Relaxed structures: I4/mmm WSi2(001) on Pnma Ca3AsN(001)

12 cells of WSi2(001) on 2 of Ca3AsN(001), with [1-10] along [010]; the film is strained by +4.8% and −1.6% in the plane and −0.3% along its normal. The learned potential PET-MAD placed the film on the substrate, for up to three pairs of terminations. DFT then relaxed up to 6 Å on each side of the interface, with the rest of the substrate held and the rest of the film rigid, and the same atoms of each slab alone.

The interface (28 As, 84 Ca, 28 N, 72 Si and 36 W atoms), relaxed in r2SCAN+rVV10:
248
Lattice="0 9.4959 0 -13.3805 0 0 0 0 48" pbc="T T F"
Ca -7.886 0.031 6.741
Ca -1.196 0.031 6.741
Ca -12.278 4.737 6.664
Ca -5.588 4.737 6.664
N -10.369 4.757 7.805
N -3.678 4.757 7.805
Ca -9.984 7.095 7.779
Ca -3.294 7.095 7.779
Ca -10.055 2.394 7.922
Ca -3.365 2.394 7.922
N -9.791 9.481 7.877
N -3.101 9.481 7.877
As -6.72 2.392 8.054
As -0.03 2.392 8.054
As -6.759 7.099 8.086
As -0.069 7.099 8.086
Ca -11.864 9.416 9.255
Ca -5.174 9.416 9.255
Ca -8.351 4.783 9.482
Ca -1.661 4.783 9.482
Ca -11.679 4.892 9.676
Ca -4.988 4.892 9.676
Ca -8.568 9.408 9.856
Ca -1.878 9.408 9.856
Ca -6.71 2.369 11.072
Ca -0.019 2.369 11.072
As -9.972 2.396 11.215
As -3.282 2.396 11.215
As -10.072 7.096 11.215
As -3.382 7.096 11.215
N -13.348 0.012 11.258
N -6.657 0.012 11.258
N -6.7 4.734 11.274
N -0.01 4.734 11.274
Ca -6.715 7.127 11.391
Ca -0.025 7.127 11.391
Ca -11.508 0.17 12.703
Ca -4.818 0.17 12.703
Ca -11.508 4.578 12.703
Ca -4.818 4.578 12.703
Ca -8.163 0.17 13.102
Ca -1.473 0.17 13.102
Ca -8.163 4.578 13.102
Ca -1.473 4.578 13.102
Ca -10.006 7.122 14.343
Ca -3.316 7.122 14.343
N -10.035 0 14.577
N -3.345 0 14.577
As -13.295 2.374 14.57
As -6.604 2.374 14.57
N -10.035 4.748 14.577
N -3.345 4.748 14.577
As -6.776 7.122 14.583
As -0.086 7.122 14.583
Ca -10.065 2.374 14.811
Ca -3.374 2.374 14.811
Ca -11.907 4.918 16.052
Ca -5.217 4.918 16.052
Ca -11.907 9.326 16.052
Ca -5.217 9.326 16.052
Ca -8.562 4.918 16.451
Ca -1.872 4.918 16.451
Ca -8.562 9.326 16.451
Ca -1.872 9.326 16.451
Ca -6.719 2.374 17.693
Ca -0.029 2.374 17.693
N -6.69 0 17.927
N 0 0 17.927
As -9.949 2.374 17.933
As -3.259 2.374 17.933
N -6.69 4.748 17.927
N 0 4.748 17.927
As -10.121 7.122 17.92
As -3.431 7.122 17.92
Ca -13.351 7.122 18.16
Ca -6.661 7.122 18.16
Ca -11.508 0.17 19.402
Ca -4.818 0.17 19.402
Ca -11.508 4.578 19.402
Ca -4.818 4.578 19.402
Ca -8.163 0.17 19.801
Ca -1.473 0.17 19.801
Ca -8.163 4.578 19.801
Ca -1.473 4.578 19.801
Ca -10.006 7.122 21.042
Ca -3.316 7.122 21.042
N -10.035 0 21.276
N -3.345 0 21.276
As -13.295 2.374 21.27
As -6.604 2.374 21.27
N -10.035 4.748 21.276
N -3.345 4.748 21.276
As -6.776 7.122 21.283
As -0.086 7.122 21.283
Ca -10.065 2.374 21.51
Ca -3.374 2.374 21.51
Ca -11.907 4.918 22.751
Ca -5.217 4.918 22.751
Ca -11.907 9.326 22.751
Ca -5.217 9.326 22.751
Ca -8.562 4.918 23.151
Ca -1.872 4.918 23.151
Ca -8.562 9.326 23.151
Ca -1.872 9.326 23.151
Ca -13.258 2.385 24.365
Ca -6.62 2.364 24.469
N -13.372 0.016 24.646
N -6.696 4.749 24.614
N -0.004 4.751 24.643
As -10.114 7.112 24.574
Ca -6.728 7.112 24.647
As -3.393 7.066 24.584
N -6.712 9.47 24.612
As -9.971 2.388 24.663
As -3.252 2.382 24.65
Ca -0.08 7.129 24.807
Ca -11.579 0.044 26.037
Ca -4.769 9.423 26.016
Ca -11.684 4.754 26.195
Ca -8.271 4.6 26.261
Ca -4.936 4.802 26.315
Ca -1.563 4.312 26.404
Ca -8.064 0.086 26.514
Ca -1.53 0.467 26.536
As -6.988 6.977 27.515
As -6.672 2.415 27.583
As -12.948 2.459 27.677
As -12.886 7.088 27.776
N -3.454 9.287 27.864
Ca -2.426 7.249 28.024
N -3 4.897 28.177
Ca -3.94 1.874 28.653
Ca -9.783 2.438 28.82
Ca -9.774 7.142 28.833
Ca -5.152 8.256 29.177
Ca -12.336 0.072 29.269
N -9.977 0.087 29.252
Ca -7.142 4.711 29.291
N -9.511 4.782 29.258
Ca -0.398 4.742 29.746
Si -3.525 4.804 29.778
Si -9.792 0.096 30.963
Si -9.662 4.739 30.957
Si -2.976 7.189 31.113
Si -7.421 2.471 31.212
Si -2.91 2.91 31.207
Si -7.437 7.323 31.247
Si -0.899 0.245 31.292
Si -5.284 0.549 31.283
Si -11.944 2.722 31.273
Si -5.234 5.184 31.307
Si -11.935 7.179 31.263
W -9.677 2.533 32.423
W -11.929 0.224 32.494
W -7.482 0.242 32.521
W -3.052 0.317 32.53
W -0.776 2.561 32.521
W -5.214 2.745 32.502
W -11.835 4.992 32.535
W -7.476 5.008 32.535
W -2.987 5.055 32.535
W -9.667 7.424 32.454
W -5.212 7.426 32.498
W -0.793 7.432 32.494
Si -0.733 5.014 33.646
Si -9.712 0.229 33.73
Si -11.899 2.61 33.748
Si -7.47 2.658 33.74
Si -9.681 4.993 33.738
Si -11.907 7.384 33.745
Si -2.998 7.453 33.742
Si -5.26 0.309 33.767
Si -0.785 0.255 33.766
Si -2.992 2.638 33.765
Si -5.196 5.078 33.786
Si -7.458 7.358 33.756
Si -0.773 7.364 35.047
Si -11.918 0.262 35.055
Si -7.47 0.273 35.058
Si -3.001 0.281 35.062
Si -9.684 2.64 35.051
Si -5.227 2.669 35.063
Si -0.768 2.665 35.056
Si -11.918 5.005 35.056
Si -7.462 5.017 35.06
Si -2.97 5.028 35.069
Si -9.686 7.384 35.053
Si -5.221 7.403 35.067
W -9.686 0.27 36.359
W -5.226 0.27 36.359
W -0.766 0.27 36.359
W -11.917 2.644 36.359
W -7.456 2.644 36.359
W -2.996 2.644 36.359
W -9.686 5.018 36.359
W -5.226 5.018 36.359
W -0.766 5.018 36.359
W -11.917 7.392 36.359
W -7.456 7.392 36.359
W -2.996 7.392 36.359
Si -11.916 0.268 37.641
Si -7.456 0.268 37.641
Si -2.996 0.268 37.641
Si -9.686 2.642 37.641
Si -5.226 2.642 37.641
Si -0.766 2.642 37.641
Si -11.916 5.016 37.641
Si -7.456 5.016 37.641
Si -2.996 5.016 37.641
Si -9.686 7.39 37.641
Si -5.226 7.39 37.641
Si -0.766 7.39 37.641
Si -9.684 0.267 38.938
Si -5.223 0.267 38.938
Si -0.763 0.267 38.938
Si -11.914 2.641 38.938
Si -7.454 2.641 38.938
Si -2.993 2.641 38.938
Si -9.684 5.015 38.938
Si -5.223 5.015 38.938
Si -0.763 5.015 38.938
Si -11.914 7.389 38.938
Si -7.454 7.389 38.938
Si -2.993 7.389 38.938
W -11.916 0.268 40.194
W -7.456 0.268 40.194
W -2.996 0.268 40.194
W -9.686 2.641 40.194
W -5.226 2.641 40.194
W -0.766 2.641 40.194
W -11.916 5.015 40.194
W -7.456 5.015 40.194
W -2.996 5.015 40.194
W -9.686 7.389 40.194
W -5.226 7.389 40.194
W -0.766 7.389 40.194
Si -9.683 0.268 41.436
Si -5.223 0.268 41.436
Si -0.763 0.268 41.436
Si -11.914 2.642 41.436
Si -7.453 2.642 41.436
Si -2.993 2.642 41.436
Si -9.683 5.016 41.436
Si -5.223 5.016 41.436
Si -0.763 5.016 41.436
Si -11.914 7.39 41.436
Si -7.453 7.39 41.436
Si -2.993 7.39 41.436

The strained slab of I4/mmm WSi2(001) alone (72 Si and 36 W atoms), relaxed in r2SCAN+rVV10:
108
Lattice="0 9.4959 0 -13.3805 0 0 0 0 24" pbc="T T F"
Si -9.677 0.248 6.931
Si -5.217 0.249 6.931
Si -0.757 0.249 6.931
Si -11.907 2.622 6.931
Si -7.447 2.623 6.931
Si -2.987 2.622 6.931
Si -9.677 4.996 6.931
Si -5.217 4.996 6.931
Si -0.757 4.996 6.932
Si -11.907 7.371 6.931
Si -7.447 7.37 6.931
Si -2.987 7.371 6.931
W -11.907 0.249 8.144
W -7.447 0.249 8.144
W -2.987 0.249 8.144
W -9.677 2.623 8.144
W -5.217 2.623 8.144
W -0.757 2.623 8.144
W -11.907 4.997 8.144
W -7.447 4.997 8.144
W -2.987 4.997 8.144
W -9.677 7.371 8.144
W -5.217 7.371 8.144
W -0.757 7.371 8.144
Si -9.677 0.248 9.417
Si -5.217 0.248 9.417
Si -0.757 0.248 9.417
Si -11.907 2.622 9.417
Si -7.447 2.622 9.417
Si -2.987 2.623 9.417
Si -9.677 4.996 9.417
Si -5.217 4.996 9.417
Si -0.757 4.996 9.417
Si -11.907 7.37 9.417
Si -7.447 7.37 9.417
Si -2.987 7.37 9.417
Si -11.909 0.249 10.702
Si -7.449 0.249 10.702
Si -2.989 0.249 10.702
Si -9.679 2.623 10.702
Si -5.219 2.623 10.702
Si -0.758 2.623 10.702
Si -11.909 4.997 10.702
Si -7.449 4.997 10.702
Si -2.989 4.997 10.702
Si -9.679 7.371 10.702
Si -5.219 7.371 10.702
Si -0.758 7.371 10.702
W -9.679 0.25 11.999
W -5.219 0.25 11.999
W -0.758 0.25 11.999
W -11.909 2.624 11.999
W -7.449 2.624 11.999
W -2.989 2.624 11.999
W -9.679 4.998 11.999
W -5.219 4.998 11.999
W -0.758 4.998 11.999
W -11.909 7.372 11.999
W -7.449 7.372 11.999
W -2.989 7.372 11.999
Si -11.908 0.248 13.28
Si -7.448 0.248 13.28
Si -2.988 0.248 13.28
Si -9.678 2.622 13.28
Si -5.218 2.622 13.28
Si -0.758 2.622 13.28
Si -11.908 4.996 13.28
Si -7.448 4.996 13.28
Si -2.988 4.996 13.28
Si -9.678 7.37 13.28
Si -5.218 7.37 13.28
Si -0.758 7.37 13.28
Si -9.676 0.247 14.578
Si -5.216 0.247 14.578
Si -0.756 0.247 14.578
Si -11.906 2.622 14.578
Si -7.446 2.622 14.578
Si -2.986 2.622 14.578
Si -9.676 4.995 14.578
Si -5.216 4.995 14.578
Si -0.756 4.995 14.578
Si -11.906 7.369 14.578
Si -7.446 7.369 14.578
Si -2.986 7.369 14.578
W -11.908 0.248 15.834
W -7.448 0.248 15.834
W -2.988 0.248 15.834
W -9.678 2.622 15.834
W -5.218 2.622 15.834
W -0.758 2.622 15.834
W -11.908 4.995 15.834
W -7.448 4.995 15.834
W -2.988 4.995 15.834
W -9.678 7.37 15.834
W -5.218 7.37 15.834
W -0.758 7.37 15.834
Si -9.676 0.248 17.076
Si -5.216 0.248 17.076
Si -0.755 0.248 17.076
Si -11.906 2.622 17.076
Si -7.446 2.622 17.076
Si -2.986 2.622 17.076
Si -9.676 4.996 17.076
Si -5.216 4.996 17.076
Si -0.755 4.996 17.076
Si -11.906 7.37 17.076
Si -7.446 7.37 17.076
Si -2.986 7.37 17.076

The interface (28 As, 84 Ca, 28 N, 72 Si and 36 W atoms), relaxed in r2SCAN+rVV10:
248
Lattice="0 9.4959 0 -13.3805 0 0 0 0 48" pbc="T T F"
Ca -8.028 0.02 6.645
Ca -1.338 0.02 6.645
Ca -8.029 4.737 6.642
Ca -1.339 4.737 6.642
Ca -10.245 7.123 7.743
Ca -3.554 7.123 7.743
N -9.912 4.758 7.808
N -3.221 4.758 7.808
N -9.912 9.485 7.809
N -3.222 9.485 7.809
Ca -10.21 2.375 7.874
As -6.815 2.381 7.941
Ca -3.519 2.375 7.874
As -0.125 2.381 7.941
As -6.882 7.124 7.986
As -0.192 7.124 7.986
Ca -11.98 4.808 9.147
Ca -5.29 4.808 9.147
Ca -11.98 9.437 9.149
Ca -5.29 9.437 9.149
Ca -8.631 4.848 9.768
Ca -1.94 4.848 9.768
Ca -8.632 9.39 9.769
Ca -1.942 9.39 9.769
Ca -6.721 2.374 10.975
Ca -0.03 2.374 10.975
N -13.37 0.014 11.14
N -6.679 0.014 11.14
N -13.369 4.734 11.141
N -6.679 4.734 11.141
As -10.156 7.122 11.128
As -3.465 7.122 11.128
As -9.985 2.374 11.161
As -3.295 2.374 11.161
Ca -13.32 7.122 11.277
Ca -6.63 7.122 11.277
Ca -11.508 0.17 12.588
Ca -4.818 0.17 12.588
Ca -11.508 4.578 12.588
Ca -4.818 4.578 12.588
Ca -8.163 0.17 12.987
Ca -1.473 0.17 12.987
Ca -8.163 4.578 12.987
Ca -1.473 4.578 12.987
Ca -10.006 7.122 14.229
Ca -3.316 7.122 14.229
N -10.035 0 14.462
N -3.345 0 14.462
As -13.295 2.374 14.456
As -6.604 2.374 14.456
N -10.035 4.748 14.462
N -3.345 4.748 14.462
As -6.776 7.122 14.469
As -0.086 7.122 14.469
Ca -10.065 2.374 14.696
Ca -3.374 2.374 14.696
Ca -11.907 4.918 15.938
Ca -5.217 4.918 15.938
Ca -11.907 9.326 15.938
Ca -5.217 9.326 15.938
Ca -8.562 4.918 16.337
Ca -1.872 4.918 16.337
Ca -8.562 9.326 16.337
Ca -1.872 9.326 16.337
Ca -6.719 2.374 17.578
Ca -0.029 2.374 17.578
N -6.69 0 17.812
N 0 0 17.812
As -9.949 2.374 17.819
As -3.259 2.374 17.819
N -6.69 4.748 17.812
N 0 4.748 17.812
As -10.121 7.122 17.806
As -3.431 7.122 17.806
Ca -13.351 7.122 18.046
Ca -6.661 7.122 18.046
Ca -11.508 0.17 19.287
Ca -4.818 0.17 19.287
Ca -11.508 4.578 19.287
Ca -4.818 4.578 19.287
Ca -8.163 0.17 19.686
Ca -1.473 0.17 19.686
Ca -8.163 4.578 19.686
Ca -1.473 4.578 19.686
Ca -10.006 7.122 20.928
Ca -3.316 7.122 20.928
N -10.035 0 21.162
N -3.345 0 21.162
As -13.295 2.374 21.155
As -6.604 2.374 21.155
N -10.035 4.748 21.162
N -3.345 4.748 21.162
As -6.776 7.122 21.168
As -0.086 7.122 21.168
Ca -10.065 2.374 21.396
Ca -3.374 2.374 21.396
Ca -11.907 4.918 22.637
Ca -5.217 4.918 22.637
Ca -11.907 9.326 22.637
Ca -5.217 9.326 22.637
Ca -8.562 4.918 23.036
Ca -1.872 4.918 23.036
Ca -8.562 9.326 23.036
Ca -1.872 9.326 23.036
Ca -6.675 2.374 24.345
Ca -0.011 2.374 24.268
As -3.287 2.374 24.43
N -13.37 4.757 24.452
N -6.697 4.756 24.539
Ca -13.343 7.122 24.516
As -3.39 7.122 24.457
N -13.37 9.487 24.452
N -6.697 9.488 24.539
As -10.092 7.122 24.621
As -9.973 2.374 24.66
Ca -6.638 7.122 24.673
Ca -4.806 0.11 26.01
Ca -4.806 4.639 26.01
Ca -11.765 0.071 26.081
Ca -1.68 0.081 26.14
Ca -11.765 4.678 26.081
Ca -1.68 4.668 26.14
Ca -8.033 0.114 26.423
Ca -8.033 4.635 26.423
As -0.137 2.374 27.297
As -0.181 7.122 27.366
As -6.308 2.374 27.507
As -6.367 7.122 27.61
N -3.177 0.019 28
N -3.177 4.73 28.001
Ca -3.157 7.122 28.056
Ca -3.081 2.374 28.319
Ca -11.214 7.123 29.04
Ca -5.243 0.004 29.146
Ca -11.263 2.375 29.083
Ca -5.243 4.745 29.146
Ca -0.608 4.766 29.125
Ca -0.608 9.479 29.125
N -11.608 4.755 29.455
N -11.607 9.491 29.455
Si -11.609 0.001 31.144
Si -11.609 4.749 31.144
Si -9.303 2.376 31.306
Si -4.851 2.375 31.255
Si -0.419 2.375 31.275
Si -9.303 7.124 31.317
Si -4.837 7.123 31.267
Si -0.397 7.123 31.298
Si -7.218 0.001 31.364
Si -2.72 0.007 31.363
Si -2.72 4.746 31.363
Si -7.219 4.752 31.364
W -4.923 4.758 32.547
W -4.923 9.49 32.547
W -9.387 0.004 32.592
W -11.579 2.376 32.551
W -7.122 2.376 32.587
W -2.656 2.376 32.58
W -9.387 4.748 32.592
W -0.459 4.755 32.568
W -11.567 7.123 32.557
W -7.121 7.124 32.593
W -2.651 7.124 32.588
W -0.459 9.492 32.568
Si -11.61 0.001 33.816
Si -7.146 0.004 33.839
Si -2.681 0 33.837
Si -9.366 2.376 33.819
Si -4.894 2.376 33.812
Si -0.424 2.376 33.804
Si -7.146 4.749 33.839
Si -11.61 4.75 33.816
Si -2.681 4.752 33.837
Si -9.36 7.124 33.827
Si -4.891 7.124 33.818
Si -0.418 7.124 33.812
Si -9.372 0.003 35.127
Si -4.907 0.004 35.127
Si -0.439 0.003 35.125
Si -11.591 2.376 35.122
Si -7.134 2.376 35.124
Si -2.667 2.376 35.124
Si -9.372 4.749 35.127
Si -4.907 4.748 35.127
Si -0.439 4.749 35.125
Si -11.588 7.124 35.123
Si -7.133 7.124 35.125
Si -2.666 7.124 35.125
W -11.593 0.002 36.425
W -7.133 0.002 36.425
W -2.673 0.002 36.425
W -9.363 2.376 36.425
W -4.903 2.376 36.425
W -0.442 2.376 36.425
W -11.593 4.75 36.425
W -7.133 4.75 36.425
W -2.673 4.75 36.425
W -9.363 7.124 36.425
W -4.903 7.124 36.425
W -0.442 7.124 36.425
Si -9.362 -0.001 37.707
Si -4.902 -0.001 37.707
Si -0.442 -0.001 37.707
Si -11.592 2.373 37.707
Si -7.132 2.373 37.707
Si -2.672 2.373 37.707
Si -9.362 4.747 37.707
Si -4.902 4.747 37.707
Si -0.442 4.747 37.707
Si -11.592 7.121 37.707
Si -7.132 7.121 37.707
Si -2.672 7.121 37.707
Si -11.59 -0.001 39.005
Si -7.13 -0.001 39.005
Si -2.67 -0.001 39.005
Si -9.36 2.373 39.005
Si -4.9 2.373 39.005
Si -0.44 2.373 39.005
Si -11.59 4.747 39.005
Si -7.13 4.747 39.005
Si -2.67 4.747 39.005
Si -9.36 7.121 39.005
Si -4.9 7.121 39.005
Si -0.44 7.121 39.005
W -9.362 -0.001 40.261
W -4.902 -0.001 40.261
W -0.442 -0.001 40.261
W -11.592 2.373 40.261
W -7.132 2.373 40.261
W -2.672 2.373 40.261
W -9.362 4.747 40.261
W -4.902 4.747 40.261
W -0.442 4.747 40.261
W -11.592 7.121 40.261
W -7.132 7.121 40.261
W -2.672 7.121 40.261
Si -11.59 0 41.503
Si -7.13 0 41.503
Si -2.669 0 41.503
Si -9.36 2.374 41.503
Si -4.899 2.374 41.503
Si -0.439 2.374 41.503
Si -11.59 4.748 41.503
Si -7.13 4.748 41.503
Si -2.669 4.748 41.503
Si -9.36 7.122 41.503
Si -4.899 7.122 41.503
Si -0.439 7.122 41.503
